Relaxed crystal structures

Sr3TeO6 (P-1), relaxed in HSE06:
{"group": "P-1", "cell": {"a": 11.722, "b": 11.775, "c": 11.774, "alpha": 119.9, "beta": 119.62, "gamma": 90.24}, "sites": [["Sr", "2i", 0.0814, 0.3713, 0.2422], ["Sr", "2i", 0.113, 0.3703, 0.7275], ["Sr", "2i", 0.1292, 0.9224, 0.2843], ["Sr", "2i", 0.1375, 0.8682, 0.7247], ["Sr", "2i", 0.2167, 0.2677, 0.9965], ["Sr", "2i", 0.2752, 0.7341, 0.4674], ["Sr", "2i", 0.2756, 0.7775, 0.0535], ["Sr", "2i", 0.2765, 0.2801, 0.4987], ["Sr", "2i", 0.3518, 0.1174, 0.7385], ["Sr", "2i", 0.3618, 0.1278, 0.2063], ["Sr", "2i", 0.3765, 0.6496, 0.7662], ["Sr", "2i", 0.3827, 0.6094, 0.2234], ["Te", "1a", 0, 0, 0], ["Te", "1b", 0, 0, 0.5], ["Te", "1c", 0, 0.5, 0], ["Te", "1d", 0.5, 0, 0], ["Te", "1e", 0.5, 0.5, 0], ["Te", "1f", 0.5, 0, 0.5], ["Te", "1g", 0, 0.5, 0.5], ["Te", "1h", 0.5, 0.5, 0.5], ["O", "2i", 0.004, 0.6784, 0.1464], ["O", "2i", 0.0783, 0.3558, 0.4516], ["O", "2i", 0.0897, 0.869, 0.0213], ["O", "2i", 0.103, 0.0423, 0.9319], ["O", "2i", 0.1091, 0.6072, 0.4817], ["O", "2i", 0.112, 0.13, 0.5095], ["O", "2i", 0.113, 0.5766, 0.9631], ["O", "2i", 0.1149, 0.0998, 0.7241], ["O", "2i", 0.1253, 0.8915, 0.4959], ["O", "2i", 0.1404, 0.5973, 0.7269], ["O", "2i", 0.1477, 0.1448, 0.2162], ["O", "2i", 0.1649, 0.5089, 0.1738], ["O", "2i", 0.3288, 0.4884, 0.4835], ["O", "2i", 0.3367, 0.8324, 0.339], ["O", "2i", 0.3382, 0.3978, 0.9564], ["O", "2i", 0.3551, 0.9019, 0.9816], ["O", "2i", 0.3784, 0.1069, 0.522], ["O", "2i", 0.3945, 0.8765, 0.7678], ["O", "2i", 0.3979, 0.4448, 0.7832], ["O", "2i", 0.4019, 0.1291, 0.9881], ["O", "2i", 0.4068, 0.3785, 0.2705], ["O", "2i", 0.4448, 0.662, 0.063], ["O", "2i", 0.4793, 0.0068, 0.3312], ["O", "2i", 0.4968, 0.6635, 0.4961]]}

Ba3TeO6 (P-1), relaxed in HSE06:
{"group": "P-1", "cell": {"a": 12.281, "b": 12.314, "c": 12.315, "alpha": 119.67, "beta": 119.71, "gamma": 90.49}, "sites": [["Ba", "2i", 0.0847, 0.3713, 0.2435], ["Ba", "2i", 0.1172, 0.369, 0.7278], ["Ba", "2i", 0.128, 0.9219, 0.2819], ["Ba", "2i", 0.1346, 0.8678, 0.731], ["Ba", "2i", 0.2175, 0.2712, 0.9995], ["Ba", "2i", 0.2734, 0.7392, 0.4715], ["Ba", "2i", 0.2747, 0.7766, 0.0549], ["Ba", "2i", 0.2777, 0.2778, 0.4993], ["Ba", "2i", 0.3562, 0.1205, 0.747], ["Ba", "2i", 0.36, 0.1255, 0.2068], ["Ba", "2i", 0.3716, 0.6453, 0.7642], ["Ba", "2i", 0.3831, 0.6113, 0.2279], ["Te", "1a", 0, 0, 0], ["Te", "1b", 0, 0, 0.5], ["Te", "1c", 0, 0.5, 0], ["Te", "1d", 0.5, 0, 0], ["Te", "1e", 0.5, 0.5, 0], ["Te", "1f", 0.5, 0, 0.5], ["Te", "1g", 0, 0.5, 0.5], ["Te", "1h", 0.5, 0.5, 0.5], ["O", "2i", 0.0074, 0.672, 0.1428], ["O", "2i", 0.0909, 0.3733, 0.4787], ["O", "2i", 0.0959, 0.8808, 0.0197], ["O", "2i", 0.1006, 0.0542, 0.944], ["O", "2i", 0.1108, 0.6048, 0.49], ["O", "2i", 0.1108, 0.1216, 0.5084], ["O", "2i", 0.1106, 0.5752, 0.9678], ["O", "2i", 0.1099, 0.0999, 0.7177], ["O", "2i", 0.1164, 0.8923, 0.4973], ["O", "2i", 0.1246, 0.6046, 0.7213], ["O", "2i", 0.1336, 0.1376, 0.2119], ["O", "2i", 0.1574, 0.5087, 0.1668], ["O", "2i", 0.3358, 0.4881, 0.4847], ["O", "2i", 0.3417, 0.8411, 0.3451], ["O", "2i", 0.3522, 0.3962, 0.9647], ["O", "2i", 0.3694, 0.8974, 0.986], ["O", "2i", 0.388, 0.107, 0.5236], ["O", "2i", 0.3938, 0.888, 0.7766], ["O", "2i", 0.3953, 0.4352, 0.7877], ["O", "2i", 0.4006, 0.1214, 0.996], ["O", "2i", 0.4072, 0.3888, 0.2796], ["O", "2i", 0.4351, 0.6476, 0.0464], ["O", "2i", 0.4836, 0.0104, 0.3414], ["O", "2i", 0.4974, 0.6589, 0.5008]]}

Ra3TeO6 (P-1), relaxed in HSE06:
{"group": "P-1", "cell": {"a": 12.564, "b": 12.605, "c": 12.591, "alpha": 119.71, "beta": 119.71, "gamma": 90.49}, "sites": [["Ra", "2i", 0.0865, 0.3711, 0.2434], ["Ra", "2i", 0.1185, 0.3692, 0.7287], ["Ra", "2i", 0.1279, 0.9204, 0.2801], ["Ra", "2i", 0.1341, 0.8686, 0.7334], ["Ra", "2i", 0.2185, 0.2719, 1], ["Ra", "2i", 0.2722, 0.7405, 0.4722], ["Ra", "2i", 0.2736, 0.7758, 0.0528], ["Ra", "2i", 0.2763, 0.2765, 0.4989], ["Ra", "2i", 0.3578, 0.1221, 0.7492], ["Ra", "2i", 0.3601, 0.1254, 0.2088], ["Ra", "2i", 0.3714, 0.6438, 0.7638], ["Ra", "2i", 0.3834, 0.6128, 0.2298], ["Te", "1a", 0, 0, 0], ["Te", "1b", 0, 0, 0.5], ["Te", "1c", 0, 0.5, 0], ["Te", "1d", 0.5, 0, 0], ["Te", "1e", 0.5, 0.5, 0], ["Te", "1f", 0.5, 0, 0.5], ["Te", "1g", 0, 0.5, 0.5], ["Te", "1h", 0.5, 0.5, 0.5], ["O", "2i", 0.0082, 0.6683, 0.1418], ["O", "2i", 0.093, 0.3791, 0.4842], ["O", "2i", 0.0973, 0.8854, 0.0183], ["O", "2i", 0.0986, 0.0584, 0.9485], ["O", "2i", 0.1086, 0.603, 0.4906], ["O", "2i", 0.1087, 0.1186, 0.5077], ["O", "2i", 0.1087, 0.5757, 0.9702], ["O", "2i", 0.1072, 0.0996, 0.714], ["O", "2i", 0.1141, 0.8946, 0.4984], ["O", "2i", 0.1204, 0.6052, 0.7174], ["O", "2i", 0.1283, 0.1339, 0.209], ["O", "2i", 0.1542, 0.5079, 0.1624], ["O", "2i", 0.3391, 0.4876, 0.4849], ["O", "2i", 0.3446, 0.845, 0.348], ["O", "2i", 0.3585, 0.396, 0.9677], ["O", "2i", 0.3753, 0.8974, 0.9883], ["O", "2i", 0.3914, 0.1063, 0.5224], ["O", "2i", 0.3954, 0.8901, 0.7809], ["O", "2i", 0.3961, 0.4314, 0.7903], ["O", "2i", 0.3995, 0.1165, 0.9955], ["O", "2i", 0.4081, 0.392, 0.2838], ["O", "2i", 0.4309, 0.6408, 0.0395], ["O", "2i", 0.4857, 0.0102, 0.3451], ["O", "2i", 0.4971, 0.6558, 0.5016]]}

KAs3O6 (I-4), relaxed in HSE06:
{"group": "I-4", "cell": {"a": 6.886, "c": 19.485}, "sites": [["K", "2c", 0, 0.5, 0.25], ["K", "2d", 0, 0.5, 0.75], ["As", "8g", 0.2556, 0.1745, 0.0382], ["As", "4e", 0, 0, 0.169], ["O", "8g", 0.0784, 0.2596, 0.9794], ["O", "8g", 0.1186, 0.1687, 0.1152], ["O", "8g", 0.8423, 0.1341, 0.21]]}

CsAs3O6 (P21), relaxed in HSE06:
{"group": "P2_1", "cell": {"a": 14.642, "b": 4.706, "c": 6.83, "beta": 107.47}, "sites": [["Cs", "2a", 0.4037, 0.18, 0.1905], ["As", "2a", 0.0001, 0.1857, 0.1581], ["As", "2a", 0.1716, 0.1319, 0.5566], ["As", "2a", 0.3242, 0.6274, 0.6284], ["O", "2a", 0.9933, 0.5483, 0.0799], ["O", "2a", 0.126, 0.1707, 0.284], ["O", "2a", 0.2876, 0.2671, 0.5863], ["O", "2a", 0.2071, 0.7696, 0.5578], ["O", "2a", 0.3829, 0.693, 0.4646], ["O", "2a", 0.3764, 0.6739, 0.8738]]}

CsAs3O6 (P21), relaxed in HSEsol:
{"group": "P2_1", "cell": {"a": 12.23, "b": 4.64, "c": 7.147, "beta": 105.15}, "sites": [["Cs", "2a", 0.3821, 0.18, 0.202], ["As", "2a", -0.0233, 0.0934, 0.1319], ["As", "2a", 0.1244, 0.133, 0.5551], ["As", "2a", 0.3054, 0.6277, 0.6575], ["O", "2a", 0.9599, 0.4541, 0.0465], ["O", "2a", 0.1107, 0.1482, 0.3017], ["O", "2a", 0.2637, 0.2621, 0.6295], ["O", "2a", 0.1656, 0.766, 0.5922], ["O", "2a", 0.3733, 0.6927, 0.4944], ["O", "2a", 0.3639, 0.6796, 0.887]]}

CsAs3O6 (P1), relaxed in HSE06:
{"group": "P1", "cell": {"a": 7.24, "b": 7.032, "c": 10.705, "alpha": 79.37, "beta": 101.52, "gamma": 90.36}, "sites": [["Cs", "1a", 0.75, 0.77, 0.47], ["Cs", "1a", 0.2645, 0.2653, 0.4839], ["As", "1a", 0.3203, 0.1153, 0.0248], ["As", "1a", 0.83, 0.7905, 0.0572], ["As", "1a", 0.105, 0.8108, 0.8388], ["As", "1a", 0.8673, 0.2686, 0.9713], ["As", "1a", 0.1999, 0.8257, 0.2784], ["As", "1a", 0.8421, 0.1977, 0.6741], ["O", "1a", 0.1088, 0.2566, 0.9624], ["O", "1a", 0.9008, 0.7846, 0.909], ["O", "1a", 0.27, 0.9049, 0.9558], ["O", "1a", 0.8369, 0.0403, 0.0661], ["O", "1a", 0.2966, 0.0215, 0.186], ["O", "1a", 0.0473, 0.7132, 0.166], ["O", "1a", 0.0328, 0.0258, 0.722], ["O", "1a", 0.7638, 0.2199, 0.8161], ["O", "1a", 0.0817, 0.9228, 0.3673], ["O", "1a", 0.3679, 0.664, 0.348], ["O", "1a", 0.9352, 0.3977, 0.6141], ["O", "1a", 0.6655, 0.1064, 0.5856]]}

SbB3O6 (R3), relaxed in HSE06:
{"group": "R3", "cell": {"a": 7.16, "c": 8.879}, "sites": [["Sb", "3a", 0, 0, 0.556], ["B", "9b", 0.2171, 0.0635, 0.0202], ["O", "9b", 0.4266, 0.1193, 0.0133], ["O", "9b", 0.1526, 0.2153, 0.0248]]}

BAs3O6 (P1), relaxed in HSE06:
{"group": "P1", "cell": {"a": 8.184, "b": 4.577, "c": 5.391, "alpha": 82.7, "beta": 91.46, "gamma": 90.47}, "sites": [["As", "1a", 0.071, 0.087, 0.205], ["As", "1a", 0.899, 0.6568, 0.8818], ["As", "1a", 0.4415, 0.1644, 0.3356], ["B", "1a", 0.6036, 0.6639, 0.1444], ["O", "1a", -0.026, 0.4348, 0.1559], ["O", "1a", 1.0269, 0.9674, 0.9062], ["O", "1a", 0.2719, 0.213, 0.1213], ["O", "1a", 0.5824, 0.3678, 0.1337], ["O", "1a", 0.4931, 0.8034, 0.2739], ["O", "1a", 0.7334, 0.8093, 1.0334]]}

SbB3O6 (R32), relaxed in HSE06:
{"group": "R32", "cell": {"a": 7.247, "c": 18.868}, "sites": [["Sb", "6c", 0, 0, 0.6885], ["B", "18f", 0.2159, 0.0674, 0.0816], ["O", "18f", 0.4241, 0.127, 0.0786], ["O", "18f", 0.1472, 0.2137, 0.0815]]}

SbB3O6 (C2), relaxed in HSEsol:
{"group": "C2", "cell": {"a": 7.056, "b": 5.015, "c": 6.375, "beta": 105.48}, "sites": [["Sb", "2a", 0, 0, 0], ["B", "2b", 0, 0.7391, 0.5], ["B", "4c", 0.2461, 0.5815, 0.3018], ["O", "4c", 0.0921, 0.9168, 0.6879], ["O", "4c", 0.1493, 0.5728, 0.4549], ["O", "4c", 0.1984, 0.7271, 0.1154]]}

KAs3O6 (P21), relaxed in HSEsol:
{"group": "P2_1", "cell": {"a": 14.513, "b": 4.535, "c": 6.002, "beta": 105.51}, "sites": [["K", "2a", 0.4198, 0.18, 0.1967], ["As", "2a", 0.0064, 0.2075, 0.1844], ["As", "2a", 0.1875, 0.1274, 0.5866], ["As", "2a", 0.3391, 0.6224, 0.6309], ["O", "2a", 1.0017, 0.5835, 0.1], ["O", "2a", 0.1324, 0.173, 0.2862], ["O", "2a", 0.3031, 0.2505, 0.5878], ["O", "2a", 0.221, 0.7533, 0.5698], ["O", "2a", 0.396, 0.69, 0.4371], ["O", "2a", 0.3945, 0.6714, 0.9026]]}

CsAs3O6 (C2/c), relaxed in HSE06:
{"group": "C2/c", "cell": {"a": 8.66, "b": 32.166, "c": 8.456, "beta": 114.92}, "sites": [["Cs", "4e", 0, 0.026, 0.25], ["Cs", "4e", 0, 0.4568, 0.25], ["As", "8f", 0.0598, 0.1361, 0.5462], ["As", "8f", 0.2907, 0.139, 0.3235], ["As", "8f", 0.2492, 0.0759, 0.0203], ["O", "8f", 0.1154, 0.1579, 0.1353], ["O", "8f", 0.9709, 0.086, 0.5517], ["O", "8f", 0.1814, 0.1149, 0.4387], ["O", "8f", 0.3205, 0.0899, 0.241], ["O", "8f", 0.2639, -0.0251, 0.5194], ["O", "8f", 0.6696, 0.1048, 0.5843]]}

CsAs3O6 (P-1), relaxed in HSE06:
{"group": "P-1", "cell": {"a": 8.596, "b": 13.482, "c": 8.532, "alpha": 94.73, "beta": 114.69, "gamma": 108.71}, "sites": [["Cs", "2i", 0.0469, 0.068, 0.2783], ["Cs", "2i", 0.4246, 0.889, 0.2048], ["As", "2i", 0.2969, 0.3556, 0.6896], ["As", "2i", 0.1822, 0.3558, 1.1057], ["As", "2i", 0.5375, 0.3599, 0.4753], ["As", "2i", 0.9472, 0.3584, 0.3234], ["As", "2i", 0.3854, 0.1978, 0.1034], ["As", "2i", 0.8818, 0.1976, 0.5607], ["O", "2i", 0.3984, 0.4125, 0.3086], ["O", "2i", 0.1553, 0.41, 0.5323], ["O", "2i", 0.121, 0.2248, 0.6449], ["O", "2i", 0.1839, 0.227, 1.0396], ["O", "2i", 0.3803, 0.299, 0.5593], ["O", "2i", 1.0233, 0.2977, 0.1889], ["O", "2i", 0.4736, 0.2316, 0.3357], ["O", "2i", 0.8355, 0.2303, 0.3546], ["O", "2i", 0.2217, 0.9345, 0.488], ["O", "2i", 0.6931, 0.9345, 0.9563], ["O", "2i", 0.8477, 0.2748, 0.6905], ["O", "2i", 0.5245, 0.2731, 1.0368]]}

RbAs3O6 (P-1), relaxed in HSEsol:
{"group": "P-1", "cell": {"a": 8.311, "b": 12.706, "c": 8.113, "alpha": 93.59, "beta": 117.49, "gamma": 108.77}, "sites": [["Rb", "2i", 0.06, 0.0841, 0.2834], ["Rb", "2i", 0.4213, 0.8868, 0.2055], ["As", "2i", 0.3162, 0.3579, 0.7132], ["As", "2i", 0.1682, 0.3586, 0.0841], ["As", "2i", 0.5581, 0.3659, 0.4903], ["As", "2i", 0.9337, 0.3605, 0.3135], ["As", "2i", 0.3817, 0.1931, 0.0934], ["As", "2i", 0.8825, 0.1921, 0.5684], ["O", "2i", 0.3992, 0.4172, 0.3089], ["O", "2i", 0.1608, 0.4118, 0.5357], ["O", "2i", 0.1301, 0.2169, 0.6531], ["O", "2i", 0.1691, 0.2213, 0.0248], ["O", "2i", 0.4039, 0.2995, 0.5825], ["O", "2i", 0.001, 0.2973, 0.1646], ["O", "2i", 0.4814, 0.2285, 0.3409], ["O", "2i", 0.8237, 0.223, 0.3456], ["O", "2i", 0.2344, 0.946, 0.4761], ["O", "2i", 0.6977, 0.9461, 0.9729], ["O", "2i", 0.8625, 0.2796, 0.708], ["O", "2i", 0.5224, 0.2754, 0.0239]]}

BAs3O6 (P-1), relaxed in HSE06:
{"group": "P-1", "cell": {"a": 8.158, "b": 4.584, "c": 10.336, "alpha": 82.34, "beta": 91.44, "gamma": 90.86}, "sites": [["As", "2i", 0.4691, 0.2363, 0.285], ["As", "2i", 0.2971, 0.8085, 0.1167], ["As", "2i", 0.8405, 0.3037, 0.3586], ["B", "2i", 1.0056, 0.8065, 0.2614], ["O", "2i", 0.38, 0.5887, 0.2586], ["O", "2i", 0.4248, 0.1218, 0.1291], ["O", "2i", 0.6745, 0.35, 0.2436], ["O", "2i", 0.9848, 0.51, 0.2565], ["O", "2i", 0.895, 0.9431, 0.3301], ["O", "2i", 0.1344, -0.0453, 0.2023]]}

BAs3O6 (P-1), relaxed in HSEsol:
{"group": "P-1", "cell": {"a": 8.024, "b": 4.535, "c": 9.322, "alpha": 74.24, "beta": 90.64, "gamma": 90.95}, "sites": [["As", "2i", 0.4542, 0.2365, 0.2821], ["As", "2i", 0.2832, 0.8704, 0.0903], ["As", "2i", 0.8254, 0.2981, 0.3744], ["B", "2i", 0.9961, 0.8329, 0.2636], ["O", "2i", 0.3613, 0.5962, 0.2502], ["O", "2i", 0.4222, 0.1699, 0.1041], ["O", "2i", 0.6626, 0.3734, 0.2408], ["O", "2i", 0.973, 0.5374, 0.2561], ["O", "2i", 0.8859, 0.9432, 0.3467], ["O", "2i", 0.1262, 0.0028, 0.193]]}

BAs3O6 (P21), relaxed in HSE06:
{"group": "P2_1", "cell": {"a": 8.211, "b": 4.568, "c": 9.605, "beta": 92.35}, "sites": [["As", "2a", 0.4535, 0.395, 0.2937], ["As", "2a", 0.2799, 0.914, 0.1109], ["As", "2a", 0.826, 0.5004, 0.3581], ["B", "2a", 0.984, 0.9686, 0.2505], ["O", "2a", 0.3497, 0.7303, 0.2674], ["O", "2a", 0.4088, 0.2254, 0.129], ["O", "2a", 0.6501, 0.5195, 0.2446], ["O", "2a", 0.9596, 0.6711, 0.2417], ["O", "2a", 0.8742, 0.1282, 0.3227], ["O", "2a", 0.1144, 0.095, 0.1926]]}
